Relaxed structures from a DFT study of SiCl2CH3 adsorbed on Si-terminated IrSi(011) (axes b < a < c)

They can include metastable forms and reference structures, such as a clean host or a free molecule. Learned potentials proposed many of the starting structures, and made any amorphous part.

A slab (CCl2H3Ir48Si49), relaxed in rev-vdW-DF2 with the first 48 atoms held:
103
Lattice="13.176 0 0 -5.5698 11.9409 0 0 0 25" pbc="T T F"
Si 6.923 2.416 6
Si -0.296 2.818 6
Si 2.237 5.401 6
Si 8.194 5.803 6
Si -2.449 8.386 6
Si 3.507 8.788 6
Si 6.04 11.371 6
Si -1.179 11.774 6
Ir 0.398 0.6 6.788
Ir 4.62 2.107 6.788
Ir 8.888 3.585 6.788
Ir -0.066 5.092 6.788
Ir 4.201 6.571 6.788
Ir 8.423 8.078 6.788
Ir -0.485 9.556 6.788
Ir 3.737 11.063 6.788
Ir 6.696 0.194 7.05
Ir 10.963 1.672 7.05
Ir 2.009 3.179 7.05
Ir 6.277 4.657 7.05
Ir -2.677 6.164 7.05
Ir 1.59 7.643 7.05
Ir 5.812 9.15 7.05
Ir -3.096 10.628 7.05
Si 2.703 0.961 7.837
Si 8.66 1.364 7.837
Si 11.193 3.947 7.837
Si 3.973 4.349 7.837
Si 6.506 6.932 7.837
Si -0.713 7.334 7.837
Si 1.82 9.917 7.837
Si 7.777 10.319 7.837
Si 12.434 0.724 8.916
Si 5.215 1.126 8.916
Si 7.747 3.709 8.916
Si 0.528 4.111 8.916
Si 3.061 6.694 8.916
Si 9.018 7.096 8.916
Si -1.625 9.68 8.916
Si 4.331 10.082 8.916
Ir 10.131 0.415 9.704
Ir 1.222 1.894 9.704
Ir 5.444 3.401 9.704
Ir 9.712 4.879 9.704
Ir 0.758 6.386 9.704
Ir 5.025 7.864 9.704
Ir -3.929 9.371 9.704
Ir 0.339 10.849 9.704
Ir 7.527 1.505 9.914
Ir -1.375 2.977 9.912
Ir 2.835 4.486 9.909
Ir 7.109 5.956 9.905
Ir -1.848 7.475 9.911
Ir 2.432 8.953 9.916
Ir -2.256 11.931 9.906
Ir 6.64 10.45 9.976
Si 3.512 2.274 10.748
Si 9.508 2.654 10.748
Si -1.173 5.258 10.739
Si 4.821 5.634 10.732
Si 7.328 8.229 10.727
Si 0.134 8.623 10.744
Si 2.628 11.23 10.743
Si -4.526 11.605 10.732
Si 0.12 2.154 11.888
Si 6.143 2.496 11.884
Si 8.6 5.138 11.877
Si 1.451 5.489 11.88
Si 3.938 8.13 11.885
Si -3.225 8.489 11.877
Si -0.763 11.105 11.88
Si 5.253 11.471 11.87
Ir 6.853 0.288 12.593
Ir 10.99 1.862 12.6
Ir 2.166 3.283 12.601
Ir 6.3 4.829 12.582
Ir -2.533 6.274 12.577
Ir 1.62 7.827 12.585
Ir -3.058 10.819 12.594
Ir 4.202 1.352 12.805
Ir 8.381 2.895 12.809
Ir -0.49 4.345 12.807
Ir 3.697 5.873 12.777
Ir 7.991 7.341 12.789
Ir -0.992 8.856 12.81
Ir 5.932 9.301 12.803
Ir 3.306 10.318 12.831
Ir 7.5 11.834 12.764
Si 9.098 0.669 13.402
Si 1.857 1.059 13.414
Si 4.421 3.632 13.414
Si 10.355 4.061 13.414
Si -0.268 6.624 13.411
Si 0.977 10.017 13.423
Si 5.682 6.977 13.45
Si 8.284 9.61 13.473
Si 5.744 9.501 15.066
Cl 5.278 7.511 15.891
Cl 7.827 9.627 15.899
H 5.133 11.691 15.985
H 3.772 10.535 16.12
C 4.859 10.653 16.233
H 5.15 10.438 17.272

A slab (CCl2H3Ir48Si49), relaxed in rev-vdW-DF2 with the first 48 atoms held:
103
Lattice="13.176 0 0 -5.5698 11.9409 0 0 0 25" pbc="T T F"
Si 6.923 2.416 6
Si -0.296 2.818 6
Si 2.237 5.401 6
Si 8.194 5.803 6
Si -2.449 8.386 6
Si 3.507 8.788 6
Si 6.04 11.371 6
Si -1.179 11.774 6
Ir 0.398 0.6 6.788
Ir 4.62 2.107 6.788
Ir 8.888 3.585 6.788
Ir -0.066 5.092 6.788
Ir 4.201 6.571 6.788
Ir 8.423 8.078 6.788
Ir -0.485 9.556 6.788
Ir 3.737 11.063 6.788
Ir 6.696 0.194 7.05
Ir 10.963 1.672 7.05
Ir 2.009 3.179 7.05
Ir 6.277 4.657 7.05
Ir -2.677 6.164 7.05
Ir 1.59 7.643 7.05
Ir 5.812 9.15 7.05
Ir -3.096 10.628 7.05
Si 2.703 0.961 7.837
Si 8.66 1.364 7.837
Si 11.193 3.947 7.837
Si 3.973 4.349 7.837
Si 6.506 6.932 7.837
Si -0.713 7.334 7.837
Si 1.82 9.917 7.837
Si 7.777 10.319 7.837
Si 12.434 0.724 8.916
Si 5.215 1.126 8.916
Si 7.747 3.709 8.916
Si 0.528 4.111 8.916
Si 3.061 6.694 8.916
Si 9.018 7.096 8.916
Si -1.625 9.68 8.916
Si 4.331 10.082 8.916
Ir 10.131 0.415 9.704
Ir 1.222 1.894 9.704
Ir 5.444 3.401 9.704
Ir 9.712 4.879 9.704
Ir 0.758 6.386 9.704
Ir 5.025 7.864 9.704
Ir -3.929 9.371 9.704
Ir 0.339 10.849 9.704
Ir 7.526 1.507 9.912
Ir -1.371 2.985 9.919
Ir 7.116 5.959 9.909
Ir -1.846 7.475 9.914
Ir 2.429 8.95 9.906
Ir 6.641 10.46 9.915
Ir -2.263 11.927 9.904
Ir 2.834 4.475 9.972
Si 3.532 2.26 10.726
Si 9.507 2.653 10.749
Si -1.178 5.261 10.749
Si 4.847 5.63 10.741
Si 7.314 8.244 10.749
Si 0.131 8.63 10.745
Si 2.63 11.23 10.741
Si -4.554 11.608 10.73
Si 0.129 2.181 11.88
Si 6.145 2.535 11.885
Si 8.612 5.14 11.883
Si 1.458 5.499 11.867
Si 3.931 8.128 11.885
Si -3.225 8.466 11.884
Si -0.765 11.115 11.879
Si 5.26 11.47 11.883
Ir 6.845 0.312 12.58
Ir 10.995 1.863 12.598
Ir 6.316 4.855 12.614
Ir -2.516 6.263 12.601
Ir 1.619 7.847 12.568
Ir 5.971 9.261 12.604
Ir -3.065 10.802 12.576
Ir 4.199 1.388 12.789
Ir 8.382 2.892 12.816
Ir 2.129 3.347 12.848
Ir -0.496 4.355 12.842
Ir 3.703 5.873 12.766
Ir 8.006 7.328 12.808
Ir -0.987 8.869 12.817
Ir 3.317 10.319 12.808
Ir 7.506 11.85 12.793
Si 9.106 0.658 13.412
Si 1.889 1.03 13.358
Si 10.35 4.053 13.433
Si -0.265 6.645 13.4
Si 5.663 7.038 13.425
Si 8.227 9.606 13.409
Si 0.988 10.036 13.415
Si 4.478 3.649 13.529
Si 1.888 3.784 15.095
Cl 4.081 3.558 15.856
Cl 1.585 5.713 15.875
H -0.061 2.647 16.051
H 1.396 1.632 16.231
C 1.011 2.662 16.306
H 1.132 3.018 17.338

A slab (CCl2H3Ir48Si49), relaxed in rev-vdW-DF2 with the first 48 atoms held:
103
Lattice="13.176 0 0 -5.5698 11.9409 0 0 0 25" pbc="T T F"
Si 6.923 2.416 6
Si -0.296 2.818 6
Si 2.237 5.401 6
Si 8.194 5.803 6
Si -2.449 8.386 6
Si 3.507 8.788 6
Si 6.04 11.371 6
Si -1.179 11.774 6
Ir 0.398 0.6 6.788
Ir 4.62 2.107 6.788
Ir 8.888 3.585 6.788
Ir -0.066 5.092 6.788
Ir 4.201 6.571 6.788
Ir 8.423 8.078 6.788
Ir -0.485 9.556 6.788
Ir 3.737 11.063 6.788
Ir 6.696 0.194 7.05
Ir 10.963 1.672 7.05
Ir 2.009 3.179 7.05
Ir 6.277 4.657 7.05
Ir -2.677 6.164 7.05
Ir 1.59 7.643 7.05
Ir 5.812 9.15 7.05
Ir -3.096 10.628 7.05
Si 2.703 0.961 7.837
Si 8.66 1.364 7.837
Si 11.193 3.947 7.837
Si 3.973 4.349 7.837
Si 6.506 6.932 7.837
Si -0.713 7.334 7.837
Si 1.82 9.917 7.837
Si 7.777 10.319 7.837
Si 12.434 0.724 8.916
Si 5.215 1.126 8.916
Si 7.747 3.709 8.916
Si 0.528 4.111 8.916
Si 3.061 6.694 8.916
Si 9.018 7.096 8.916
Si -1.625 9.68 8.916
Si 4.331 10.082 8.916
Ir 10.131 0.415 9.704
Ir 1.222 1.894 9.704
Ir 5.444 3.401 9.704
Ir 9.712 4.879 9.704
Ir 0.758 6.386 9.704
Ir 5.025 7.864 9.704
Ir -3.929 9.371 9.704
Ir 0.339 10.849 9.704
Ir 7.52 1.498 9.911
Ir -1.374 2.974 9.912
Ir 7.129 5.965 9.89
Ir -1.851 7.472 9.908
Ir 2.422 8.941 9.907
Ir 6.64 10.458 9.905
Ir -2.262 11.935 9.914
Ir 2.859 4.523 9.981
Si 9.505 2.646 10.729
Si -1.184 5.253 10.728
Si 4.865 5.644 10.679
Si 7.318 8.241 10.725
Si 0.126 8.623 10.736
Si 2.628 11.22 10.733
Si -4.556 11.608 10.735
Si 3.484 2.273 10.768
Si 0.111 2.11 11.89
Si 6.105 2.448 11.879
Si 8.564 5.082 11.87
Si 1.386 5.421 11.877
Si 3.876 8.049 11.882
Si -3.254 8.446 11.879
Si -0.796 11.072 11.878
Si 5.233 11.416 11.875
Ir 6.238 4.802 12.504
Ir 5.936 9.186 12.544
Ir 6.835 0.248 12.579
Ir 10.958 1.817 12.568
Ir -2.56 6.22 12.561
Ir 1.565 7.777 12.575
Ir -3.104 10.781 12.579
Ir 2.12 3.216 12.662
Ir 4.182 1.313 12.804
Ir 8.342 2.841 12.776
Ir -0.531 4.294 12.793
Ir 3.588 5.747 12.815
Ir 7.983 7.277 12.776
Ir -1.025 8.829 12.79
Ir 3.298 10.257 12.782
Ir 7.461 11.794 12.78
Si 9.087 0.604 13.405
Si 1.826 1.016 13.441
Si 10.31 4.005 13.407
Si -0.328 6.583 13.399
Si 5.673 6.961 13.394
Si 8.18 9.56 13.398
Si 0.963 9.977 13.402
Si 4.422 3.567 13.502
Si 3.372 5.84 15.094
Cl 4.302 3.927 15.887
Cl 4.937 7.17 15.856
H 1.172 5.349 16.055
H 1.574 7.087 16.208
C 1.97 6.065 16.302
H 2.311 5.894 17.333

A slab (CCl2H3Ir48Si49), relaxed in rev-vdW-DF2 with the first 48 atoms held:
103
Lattice="13.176 0 0 -5.5698 11.9409 0 0 0 25" pbc="T T F"
Si 6.923 2.416 6
Si -0.296 2.818 6
Si 2.237 5.401 6
Si 8.194 5.803 6
Si -2.449 8.386 6
Si 3.507 8.788 6
Si 6.04 11.371 6
Si -1.179 11.774 6
Ir 0.398 0.6 6.788
Ir 4.62 2.107 6.788
Ir 8.888 3.585 6.788
Ir -0.066 5.092 6.788
Ir 4.201 6.571 6.788
Ir 8.423 8.078 6.788
Ir -0.485 9.556 6.788
Ir 3.737 11.063 6.788
Ir 6.696 0.194 7.05
Ir 10.963 1.672 7.05
Ir 2.009 3.179 7.05
Ir 6.277 4.657 7.05
Ir -2.677 6.164 7.05
Ir 1.59 7.643 7.05
Ir 5.812 9.15 7.05
Ir -3.096 10.628 7.05
Si 2.703 0.961 7.837
Si 8.66 1.364 7.837
Si 11.193 3.947 7.837
Si 3.973 4.349 7.837
Si 6.506 6.932 7.837
Si -0.713 7.334 7.837
Si 1.82 9.917 7.837
Si 7.777 10.319 7.837
Si 12.434 0.724 8.916
Si 5.215 1.126 8.916
Si 7.747 3.709 8.916
Si 0.528 4.111 8.916
Si 3.061 6.694 8.916
Si 9.018 7.096 8.916
Si -1.625 9.68 8.916
Si 4.331 10.082 8.916
Ir 10.131 0.415 9.704
Ir 1.222 1.894 9.704
Ir 5.444 3.401 9.704
Ir 9.712 4.879 9.704
Ir 0.758 6.386 9.704
Ir 5.025 7.864 9.704
Ir -3.929 9.371 9.704
Ir 0.339 10.849 9.704
Ir 7.525 1.505 9.911
Ir -1.376 2.976 9.911
Ir 2.834 4.488 9.91
Ir 7.112 5.958 9.909
Ir -1.851 7.476 9.903
Ir 2.422 8.95 9.918
Ir 6.638 10.454 9.901
Ir -2.268 11.928 9.993
Si 3.507 2.297 10.74
Si 9.506 2.651 10.745
Si -1.169 5.26 10.733
Si 7.321 8.243 10.729
Si 2.631 11.233 10.745
Si -4.567 11.606 10.726
Si 4.82 5.637 10.752
Si 0.117 8.629 10.759
Si 0.129 2.169 11.868
Si 6.152 2.514 11.885
Si 8.609 5.134 11.878
Si 1.471 5.501 11.875
Si 3.909 8.116 11.881
Si -3.225 8.522 11.888
Si -0.757 11.114 11.882
Si 5.273 11.47 11.87
Ir 6.865 0.305 12.602
Ir 11.009 1.858 12.585
Ir 2.17 3.304 12.612
Ir 6.311 4.851 12.603
Ir -2.512 6.284 12.56
Ir 1.614 7.832 12.6
Ir 5.963 9.246 12.557
Ir 4.198 1.363 12.781
Ir 8.397 2.897 12.816
Ir -0.485 4.344 12.802
Ir 3.703 5.88 12.817
Ir 8.013 7.336 12.777
Ir 3.337 10.318 12.804
Ir 7.523 11.832 12.788
Ir -0.958 8.87 12.858
Ir -3.007 10.772 12.894
Si 9.126 0.659 13.41
Si 1.846 1.115 13.405
Si 4.432 3.636 13.416
Si 10.369 4.063 13.41
Si -0.251 6.609 13.399
Si 5.679 7.046 13.418
Si 1.031 10.032 13.417
Si 8.14 9.597 13.511
Si -2.716 10.406 15.142
Cl 8.391 9.692 15.844
Cl -1.64 8.768 15.917
H 4.188 0.248 16.163
H 2.45 0.627 16.285
C -2.375 11.763 16.381
H -2.385 11.373 17.408

A slab (CCl2H3Ir48Si49), relaxed in rev-vdW-DF2 with the first 48 atoms held:
103
Lattice="13.176 0 0 -5.5698 11.9409 0 0 0 25" pbc="T T F"
Si 6.923 2.416 6
Si -0.296 2.818 6
Si 2.237 5.401 6
Si 8.194 5.803 6
Si -2.449 8.386 6
Si 3.507 8.788 6
Si 6.04 11.371 6
Si -1.179 11.774 6
Ir 0.398 0.6 6.788
Ir 4.62 2.107 6.788
Ir 8.888 3.585 6.788
Ir -0.066 5.092 6.788
Ir 4.201 6.571 6.788
Ir 8.423 8.078 6.788
Ir -0.485 9.556 6.788
Ir 3.737 11.063 6.788
Ir 6.696 0.194 7.05
Ir 10.963 1.672 7.05
Ir 2.009 3.179 7.05
Ir 6.277 4.657 7.05
Ir -2.677 6.164 7.05
Ir 1.59 7.643 7.05
Ir 5.812 9.15 7.05
Ir -3.096 10.628 7.05
Si 2.703 0.961 7.837
Si 8.66 1.364 7.837
Si 11.193 3.947 7.837
Si 3.973 4.349 7.837
Si 6.506 6.932 7.837
Si -0.713 7.334 7.837
Si 1.82 9.917 7.837
Si 7.777 10.319 7.837
Si 12.434 0.724 8.916
Si 5.215 1.126 8.916
Si 7.747 3.709 8.916
Si 0.528 4.111 8.916
Si 3.061 6.694 8.916
Si 9.018 7.096 8.916
Si -1.625 9.68 8.916
Si 4.331 10.082 8.916
Ir 10.131 0.415 9.704
Ir 1.222 1.894 9.704
Ir 5.444 3.401 9.704
Ir 9.712 4.879 9.704
Ir 0.758 6.386 9.704
Ir 5.025 7.864 9.704
Ir -3.929 9.371 9.704
Ir 0.339 10.849 9.704
Ir 7.525 1.505 9.918
Ir -1.379 2.972 9.907
Ir 2.84 4.491 9.914
Ir 7.12 5.969 9.918
Ir 2.43 8.944 9.913
Ir 6.641 10.464 9.912
Ir -2.259 11.932 9.896
Ir -1.852 7.457 9.978
Si 3.51 2.271 10.741
Si 9.512 2.649 10.733
Si -1.158 5.24 10.73
Si 4.821 5.638 10.746
Si 7.303 8.26 10.72
Si 0.154 8.622 10.737
Si -4.558 11.615 10.747
Si 2.63 11.229 10.751
Si 0.113 2.153 11.891
Si 6.139 2.508 11.886
Si 8.629 5.142 11.873
Si 1.459 5.505 11.877
Si 3.927 8.127 11.885
Si -3.242 8.48 11.872
Si -0.756 11.112 11.877
Si 5.269 11.445 11.891
Ir -3.061 10.83 12.541
Ir 6.855 0.301 12.607
Ir 10.997 1.843 12.585
Ir 2.148 3.287 12.587
Ir 6.302 4.838 12.591
Ir 1.628 7.837 12.607
Ir 5.983 9.235 12.598
Ir 4.195 1.357 12.806
Ir 8.391 2.885 12.792
Ir -0.507 4.381 12.818
Ir 3.691 5.874 12.807
Ir 7.975 7.308 12.767
Ir -0.989 8.858 12.77
Ir 3.319 10.311 12.812
Ir 7.504 11.82 12.824
Ir -2.594 6.333 12.926
Si 9.111 0.646 13.415
Si 1.865 1.059 13.417
Si 4.414 3.636 13.405
Si 10.366 4.008 13.413
Si -0.221 6.641 13.446
Si 5.659 7.035 13.427
Si 0.973 10.024 13.42
Si 8.245 9.594 13.477
Si 9.906 6.861 15.074
H 7.755 5.688 15.527
Cl -4.09 9.01 15.584
C 8.68 5.876 16.091
H 9.142 4.904 16.33
Cl -1.613 7.054 16.386
H 8.447 6.395 17.031
